Relaxed structures from a DFT study of Ru at the coincidence interface of Rh(111) with Ti-terminated TiN(111)

They can include metastable forms and reference structures, such as a clean host or a free molecule. Learned potentials proposed many of the starting structures, and made any amorphous part.

A slab (N39Rh96RuTi52, net moment 8 μB), relaxed in r2SCAN with the first 42 atoms held:
188
Lattice="10.7495 0 0 -5.3747 9.3093 0 0 0 33.36" pbc="T T F"
N -0.822 3.368 12.535
N 2.042 4.051 12.544
N -2.903 5.515 12.544
N -0.008 6.21 12.513
N 2.861 6.926 12.535
N -2.062 8.337 12.535
N 0.837 9.066 12.544
N 9.095 0.505 12.559
N 1.25 1.18 12.559
N 4.157 1.887 12.59
N 7.029 2.67 12.59
N 4.915 4.766 12.59
N 5.756 7.637 12.559
Ti 10.742 0.004 13.714
Ti 2.906 0.68 13.732
Ti 5.868 1.401 13.734
Ti 8.7 2.19 13.732
Ti 0.792 2.842 13.739
Ti 3.639 3.526 13.734
Ti 6.594 4.394 13.734
Ti -1.244 5.057 13.727
Ti 1.609 5.716 13.727
Ti 4.495 6.453 13.732
Ti -3.324 7.202 13.739
Ti -0.388 7.858 13.727
Ti 2.509 8.586 13.739
Rh -0.04 1.537 15.825
Rh -0.008 6.21 15.833
Rh 4.056 8.519 15.825
Rh -4.039 8.576 15.825
Rh 8.003 1.464 15.874
Rh 2.625 1.646 15.874
Rh -1.332 3.81 15.857
Rh 1.386 3.95 15.861
Rh -2.662 6.133 15.861
Rh 5.472 6.212 15.874
Rh 2.733 6.264 15.857
Rh 1.253 8.548 15.861
Rh -1.425 8.557 15.857
Rh 5.28 1.582 15.988
Rh 6.731 3.795 15.988
Rh 4.089 3.945 15.988
Ru 7.425 0.96 4.745
Ti 10.717 0.017 6.491
Ti 2.887 0.722 6.502
Ti 5.843 1.421 6.494
Ti 8.622 2.103 6.489
Ti 0.814 2.86 6.501
Ti 3.723 3.584 6.507
Ti 6.608 4.273 6.498
Ti -1.249 5.016 6.501
Ti 1.642 5.743 6.501
Ti 4.539 6.451 6.502
Ti -3.317 7.166 6.489
Ti -0.4 7.899 6.492
Ti 2.456 8.665 6.489
N 4.536 0.232 7.629
N -0.411 1.667 7.632
N 2.478 2.392 7.625
N 5.37 3.12 7.64
N 8.251 3.834 7.629
N 0.407 4.535 7.622
N 3.297 5.257 7.625
N 6.192 5.968 7.612
N -1.66 6.69 7.609
N 1.221 7.403 7.632
N 4.139 8.124 7.626
N -3.732 8.837 7.61
N 7.434 0.963 7.756
Ti 1.244 1.194 8.835
Ti 4.139 1.911 8.84
Ti -0.845 3.341 8.831
Ti 2.059 4.058 8.838
Ti 4.949 4.786 8.844
Ti -2.911 5.503 8.832
Ti -0.015 6.205 8.831
Ti 2.885 6.935 8.831
Ti 5.785 7.645 8.831
Ti -2.074 8.352 8.831
Ti 9.113 0.477 8.866
Ti 7.014 2.659 8.876
Ti 0.804 9.06 8.867
N 0 0.001 10.098
N 2.893 0.715 10.095
N 5.778 1.442 10.114
N 8.68 2.162 10.105
N 0.825 2.865 10.089
N 3.716 3.582 10.102
N 6.602 4.31 10.108
N -1.252 5.014 10.085
N 1.646 5.733 10.085
N 4.533 6.453 10.095
N -3.321 7.162 10.092
N -0.429 7.878 10.091
N 2.474 8.6 10.101
Ti -0.409 1.683 11.344
Ti 0.414 4.539 11.349
Ti -1.664 6.684 11.348
Ti 4.116 8.121 11.345
Ti -3.731 8.825 11.338
Ti 4.547 0.241 11.363
Ti 7.446 0.971 11.358
Ti 2.477 2.375 11.357
Ti 5.364 3.108 11.388
Ti 8.265 3.838 11.362
Ti 3.289 5.249 11.358
Ti 6.178 5.975 11.355
Ti 1.23 7.408 11.353
Rh 1.329 0.796 18.114
Rh 6.672 0.759 18.148
Rh 9.39 0.766 18.114
Rh 0.009 3.123 18.119
Rh 2.682 3.154 18.148
Rh -1.328 5.419 18.137
Rh 6.751 5.412 18.149
Rh 1.34 5.463 18.137
Rh -2.689 7.741 18.119
Rh -0.032 7.752 18.137
Rh 2.659 7.769 18.119
Rh 5.386 7.762 18.114
Rh 3.984 0.775 18.155
Rh 5.368 3.108 18.191
Rh 8.081 3.075 18.154
Rh 4.04 5.474 18.155
Rh 2.666 0 20.321
Rh 5.35 0.003 20.332
Rh 8.053 0.007 20.318
Rh 10.743 0.005 20.309
Rh -1.338 2.321 20.32
Rh 1.341 2.334 20.318
Rh 4.016 2.336 20.34
Rh 6.713 2.323 20.34
Rh 8.067 4.644 20.332
Rh 0.004 4.656 20.323
Rh 2.689 4.676 20.331
Rh 5.376 4.665 20.34
Rh -1.357 6.979 20.323
Rh 1.335 6.997 20.323
Rh 4.029 7.003 20.32
Rh 6.712 6.983 20.318
Rh -0.002 1.554 22.526
Rh 2.679 1.553 22.529
Rh 5.369 1.554 22.532
Rh 8.063 1.554 22.529
Rh -1.343 3.881 22.524
Rh 1.34 3.884 22.523
Rh 4.026 3.886 22.532
Rh 6.717 3.883 22.532
Rh -2.691 6.21 22.523
Rh -0.004 6.211 22.52
Rh 2.683 6.216 22.524
Rh 5.371 6.216 22.529
Rh -4.038 8.537 22.526
Rh -1.352 8.536 22.524
Rh 1.339 8.539 22.523
Rh 4.028 8.541 22.526
Rh 1.337 0.78 24.71
Rh 4.023 0.78 24.706
Rh 6.712 0.78 24.705
Rh 9.401 0.781 24.71
Rh -0.004 3.107 24.705
Rh 2.68 3.108 24.705
Rh 5.369 3.108 24.707
Rh 8.058 3.107 24.706
Rh -1.349 5.434 24.703
Rh 1.338 5.437 24.703
Rh 4.025 5.438 24.706
Rh 6.712 5.436 24.706
Rh -2.695 7.761 24.706
Rh -0.008 7.762 24.703
Rh 2.68 7.765 24.705
Rh 5.368 7.764 24.71
Rh -0.002 0.005 26.864
Rh 2.686 0.003 26.862
Rh 5.372 0.004 26.859
Rh 8.059 0.007 26.862
Rh -1.344 2.333 26.861
Rh 1.344 2.332 26.862
Rh 4.03 2.331 26.861
Rh 6.717 2.333 26.861
Rh -2.689 4.659 26.859
Rh -0.001 4.66 26.858
Rh 2.685 4.66 26.859
Rh 5.372 4.659 26.861
Rh -1.346 6.986 26.858
Rh 1.341 6.988 26.858
Rh 4.028 6.988 26.862
Rh 6.715 6.985 26.862

A slab (N39Rh95RuTi52, net moment 8.7 μB), relaxed in r2SCAN with the first 42 atoms held:
187
Lattice="10.7495 0 0 -5.3747 9.3093 0 0 0 33.36" pbc="T T F"
N -0.822 3.368 12.535
N 2.042 4.051 12.544
N -2.903 5.515 12.544
N -0.008 6.21 12.513
N 2.861 6.926 12.535
N -2.062 8.337 12.535
N 0.837 9.066 12.544
N 9.095 0.505 12.559
N 1.25 1.18 12.559
N 4.157 1.887 12.59
N 7.029 2.67 12.59
N 4.915 4.766 12.59
N 5.756 7.637 12.559
Ti 10.742 0.004 13.714
Ti 2.906 0.68 13.732
Ti 5.868 1.401 13.734
Ti 8.7 2.19 13.732
Ti 0.792 2.842 13.739
Ti 3.639 3.526 13.734
Ti 6.594 4.394 13.734
Ti -1.244 5.057 13.727
Ti 1.609 5.716 13.727
Ti 4.495 6.453 13.732
Ti -3.324 7.202 13.739
Ti -0.388 7.858 13.727
Ti 2.509 8.586 13.739
Rh -0.04 1.537 15.825
Rh -0.008 6.21 15.833
Rh 4.056 8.519 15.825
Rh -4.039 8.576 15.825
Rh 8.003 1.464 15.874
Rh 2.625 1.646 15.874
Rh -1.332 3.81 15.857
Rh 1.386 3.95 15.861
Rh -2.662 6.133 15.861
Rh 5.472 6.212 15.874
Rh 2.733 6.264 15.857
Rh 1.253 8.548 15.861
Rh -1.425 8.557 15.857
Rh 5.28 1.582 15.988
Rh 6.731 3.795 15.988
Rh 4.089 3.945 15.988
Ti 10.741 0.005 6.5
Ti 2.886 0.721 6.504
Ti 5.779 1.438 6.508
Ti 8.673 2.153 6.504
Ti 0.819 2.868 6.503
Ti 3.713 3.585 6.508
Ti 6.606 4.3 6.508
Ti -1.249 5.016 6.503
Ti 1.647 5.734 6.503
Ti 4.54 6.449 6.504
Ti -3.317 7.165 6.503
Ti -0.423 7.883 6.503
Ti 2.472 8.599 6.503
N 4.541 0.244 7.633
N 7.434 0.962 7.633
N -0.42 1.676 7.63
N 2.475 2.39 7.633
N 5.367 3.107 7.636
N 8.26 3.824 7.633
N 0.407 4.538 7.63
N 3.3 5.255 7.633
N 6.191 5.971 7.633
N -1.663 6.688 7.629
N 1.233 7.406 7.63
N 4.125 8.121 7.63
N -3.729 8.835 7.63
Ti 9.088 0.485 8.842
Ti 1.235 1.196 8.842
Ti -0.837 3.348 8.843
Ti 2.059 4.058 8.843
Ti -2.905 5.497 8.843
Ti -0.008 6.211 8.838
Ti 2.886 6.925 8.843
Ti 5.778 7.642 8.842
Ti -2.073 8.36 8.843
Ti 0.823 9.077 8.843
Ti 4.13 1.913 8.851
Ti 7.02 2.633 8.851
Ti 4.951 4.776 8.851
N 10.742 0.004 10.096
N 2.889 0.716 10.098
N 5.783 1.44 10.106
N 8.677 2.158 10.098
N 0.825 2.866 10.093
N 3.715 3.581 10.106
N 6.603 4.301 10.106
N -1.249 5.017 10.088
N 1.646 5.733 10.089
N 4.534 6.449 10.098
N -3.321 7.162 10.093
N -0.421 7.882 10.089
N 2.472 8.604 10.093
Ti -0.411 1.68 11.343
Ti 4.117 8.126 11.343
Ti -3.729 8.825 11.343
Ti 4.551 0.238 11.36
Ti 7.446 0.971 11.36
Ti 2.477 2.375 11.36
Ti 5.367 3.108 11.387
Ti 8.26 3.836 11.36
Ti 0.413 4.54 11.352
Ti 3.289 5.249 11.36
Ti 6.177 5.977 11.36
Ti -1.665 6.681 11.352
Ti 1.228 7.411 11.352
Rh 1.329 0.796 18.114
Rh 6.672 0.759 18.148
Rh 9.39 0.765 18.115
Rh 0.009 3.123 18.12
Rh 2.682 3.153 18.147
Rh -1.328 5.418 18.136
Rh 6.75 5.411 18.148
Rh 1.34 5.462 18.136
Rh -2.689 7.741 18.121
Rh -0.032 7.752 18.136
Rh 2.659 7.769 18.12
Rh 5.386 7.762 18.114
Rh 3.983 0.775 18.154
Rh 5.368 3.108 18.191
Rh 8.081 3.075 18.154
Rh 4.04 5.474 18.154
Rh 2.667 0 20.321
Rh 8.051 0.007 20.319
Rh 10.743 0.005 20.309
Rh -1.339 2.322 20.321
Rh 1.342 2.334 20.318
Rh 4.017 2.336 20.342
Rh 6.712 2.323 20.342
Rh -2.678 4.645 20.325
Rh 0.004 4.656 20.326
Rh 2.686 4.678 20.324
Rh 5.376 4.663 20.342
Rh -1.357 6.979 20.326
Rh 1.335 6.997 20.326
Rh 4.028 7.001 20.321
Rh 6.713 6.981 20.319
Rh -0.025 9.308 20.325
Rh -0.002 1.555 22.527
Rh 2.676 1.552 22.526
Rh 5.369 1.566 22.54
Rh 8.065 1.552 22.526
Rh -1.347 3.881 22.526
Rh 1.343 3.884 22.525
Rh 4.037 3.88 22.541
Rh 6.707 3.877 22.54
Rh -2.692 6.207 22.525
Rh -0.004 6.211 22.523
Rh 2.685 6.213 22.526
Rh 5.371 6.219 22.526
Rh -4.037 8.536 22.527
Rh -1.35 8.538 22.526
Rh 1.337 8.541 22.525
Rh 4.026 8.54 22.527
Rh 1.339 0.78 24.707
Rh 4.03 0.795 24.702
Rh 6.703 0.795 24.702
Rh 9.398 0.782 24.706
Rh -0.004 3.108 24.703
Rh 2.697 3.107 24.702
Ru 5.369 3.108 24.735
Rh 8.04 3.106 24.702
Rh -1.352 5.432 24.705
Rh 1.341 5.434 24.705
Rh 4.034 5.422 24.702
Rh 6.704 5.421 24.702
Rh -2.695 7.76 24.703
Rh -0.008 7.766 24.705
Rh 2.679 7.764 24.703
Rh 5.367 7.76 24.707
Rh -0.002 0.005 26.857
Rh 2.683 0.002 26.856
Rh 5.371 0.003 26.863
Rh 8.06 0.005 26.856
Rh -1.343 2.332 26.855
Rh 1.342 2.33 26.856
Rh 4.038 2.336 26.857
Rh 6.707 2.337 26.857
Rh 5.372 4.648 26.857
Rh -2.689 4.659 26.863
Rh -0.001 4.656 26.854
Rh 2.685 4.66 26.863
Rh -1.349 6.986 26.854
Rh 1.343 6.989 26.854
Rh 4.027 6.99 26.856
Rh 6.715 6.986 26.855

A slab (N39Rh95RuTi52, net moment 9 μB), relaxed in r2SCAN with the first 42 atoms held:
187
Lattice="10.7495 0 0 -5.3747 9.3093 0 0 0 33.36" pbc="T T F"
N -0.822 3.368 12.535
N 2.042 4.051 12.544
N -2.903 5.515 12.544
N -0.008 6.21 12.513
N 2.861 6.926 12.535
N -2.062 8.337 12.535
N 0.837 9.066 12.544
N 9.095 0.505 12.559
N 1.25 1.18 12.559
N 4.157 1.887 12.59
N 7.029 2.67 12.59
N 4.915 4.766 12.59
N 5.756 7.637 12.559
Ti 10.742 0.004 13.714
Ti 2.906 0.68 13.732
Ti 5.868 1.401 13.734
Ti 8.7 2.19 13.732
Ti 0.792 2.842 13.739
Ti 3.639 3.526 13.734
Ti 6.594 4.394 13.734
Ti -1.244 5.057 13.727
Ti 1.609 5.716 13.727
Ti 4.495 6.453 13.732
Ti -3.324 7.202 13.739
Ti -0.388 7.858 13.727
Ti 2.509 8.586 13.739
Rh -0.04 1.537 15.825
Rh -0.008 6.21 15.833
Rh 4.056 8.519 15.825
Rh -4.039 8.576 15.825
Rh 8.003 1.464 15.874
Rh 2.625 1.646 15.874
Rh -1.332 3.81 15.857
Rh 1.386 3.95 15.861
Rh -2.662 6.133 15.861
Rh 5.472 6.212 15.874
Rh 2.733 6.264 15.857
Rh 1.253 8.548 15.861
Rh -1.425 8.557 15.857
Rh 5.28 1.582 15.988
Rh 6.731 3.795 15.988
Rh 4.089 3.945 15.988
Ti 10.741 0.005 6.5
Ti 2.886 0.721 6.504
Ti 5.779 1.438 6.508
Ti 8.673 2.153 6.504
Ti 0.819 2.868 6.503
Ti 3.713 3.585 6.508
Ti 6.606 4.3 6.508
Ti -1.249 5.016 6.503
Ti 1.647 5.734 6.503
Ti 4.54 6.449 6.504
Ti -3.317 7.165 6.503
Ti -0.423 7.883 6.503
Ti 2.472 8.599 6.503
N 4.541 0.244 7.633
N 7.434 0.962 7.633
N -0.42 1.676 7.63
N 2.475 2.39 7.633
N 5.367 3.107 7.636
N 8.26 3.824 7.633
N 0.407 4.538 7.629
N 3.3 5.255 7.633
N 6.191 5.971 7.633
N -1.664 6.688 7.629
N 1.233 7.406 7.629
N 4.125 8.121 7.629
N -3.729 8.835 7.63
Ti 9.088 0.485 8.841
Ti 1.235 1.196 8.841
Ti -0.837 3.348 8.842
Ti 2.059 4.058 8.843
Ti -2.905 5.497 8.843
Ti -0.008 6.211 8.838
Ti 2.886 6.925 8.842
Ti 5.778 7.642 8.841
Ti -2.073 8.36 8.842
Ti 0.823 9.077 8.843
Ti 4.13 1.913 8.851
Ti 7.02 2.633 8.851
Ti 4.951 4.776 8.851
N 10.742 0.004 10.096
N 2.889 0.716 10.098
N 5.783 1.44 10.106
N 8.677 2.158 10.098
N 0.825 2.866 10.093
N 3.715 3.581 10.106
N 6.603 4.301 10.106
N -1.249 5.017 10.088
N 1.646 5.733 10.088
N 4.534 6.449 10.098
N -3.321 7.162 10.093
N -0.421 7.882 10.088
N 2.472 8.604 10.093
Ti -0.411 1.68 11.343
Ti 4.117 8.126 11.343
Ti -3.729 8.825 11.343
Ti 4.551 0.238 11.36
Ti 7.446 0.971 11.36
Ti 2.477 2.375 11.359
Ti 5.367 3.108 11.387
Ti 8.26 3.836 11.36
Ti 0.413 4.539 11.351
Ti 3.289 5.249 11.36
Ti 6.177 5.977 11.359
Ti -1.665 6.681 11.351
Ti 1.228 7.411 11.352
Rh 1.329 0.796 18.114
Rh 6.672 0.759 18.149
Rh 9.39 0.766 18.114
Rh 0.009 3.122 18.118
Rh 2.682 3.152 18.147
Rh -1.329 5.418 18.136
Rh 6.751 5.411 18.149
Rh 1.34 5.462 18.139
Rh -2.689 7.74 18.119
Rh -0.033 7.752 18.136
Rh 2.66 7.77 18.118
Rh 5.385 7.762 18.114
Rh 3.984 0.774 18.155
Rh 5.368 3.108 18.191
Rh 8.081 3.075 18.155
Rh 4.041 5.474 18.154
Rh 2.665 0 20.32
Rh 5.35 0.003 20.333
Rh 8.053 0.007 20.319
Rh 10.744 0.005 20.309
Rh -1.338 2.321 20.321
Rh 1.341 2.333 20.318
Rh 4.017 2.335 20.341
Rh 6.713 2.322 20.341
Rh 8.067 4.644 20.333
Rh 0.006 4.657 20.319
Rh 2.688 4.677 20.328
Rh 5.376 4.664 20.342
Rh -1.358 6.979 20.323
Rh 1.335 6.995 20.319
Rh 4.029 7.003 20.32
Rh 6.712 6.983 20.318
Rh -0.003 1.555 22.527
Rh 2.68 1.554 22.53
Rh 5.369 1.554 22.534
Rh 8.063 1.553 22.53
Rh -1.34 3.882 22.518
Rh 1.341 3.885 22.521
Rh 4.024 3.887 22.526
Rh 6.718 3.883 22.534
Rh -2.691 6.208 22.524
Rh -0.003 6.21 22.518
Rh 2.683 6.215 22.522
Rh 5.37 6.215 22.53
Rh -4.038 8.537 22.527
Rh -1.35 8.536 22.526
Rh 1.339 8.535 22.517
Rh 4.027 8.541 22.527
Rh 1.337 0.781 24.713
Rh 4.017 0.776 24.707
Rh 6.713 0.783 24.719
Rh 9.406 0.777 24.71
Rh -0.004 3.107 24.704
Rh 2.681 3.109 24.704
Rh 5.372 3.106 24.721
Rh 8.055 3.105 24.718
Rh -1.349 5.433 24.702
Rh 1.338 5.436 24.708
Rh 4.024 5.436 24.706
Rh 6.713 5.442 24.706
Rh -2.694 7.76 24.709
Rh -0.007 7.762 24.702
Rh 2.68 7.764 24.704
Rh 5.366 7.763 24.713
Ru 6.716 2.332 26.793
Rh -0.004 0.006 26.866
Rh 2.688 0.004 26.863
Rh 5.379 0.019 26.865
Rh 8.051 0.022 26.867
Rh 1.343 2.332 26.864
Rh 4.046 2.329 26.867
Rh 9.388 2.332 26.867
Rh 5.382 4.644 26.867
Rh 8.051 4.644 26.865
Rh -0.005 4.657 26.857
Rh 2.689 4.658 26.859
Rh -1.346 6.984 26.86
Rh 1.341 6.992 26.858
Rh 4.027 6.987 26.864
Rh 6.715 6.982 26.863
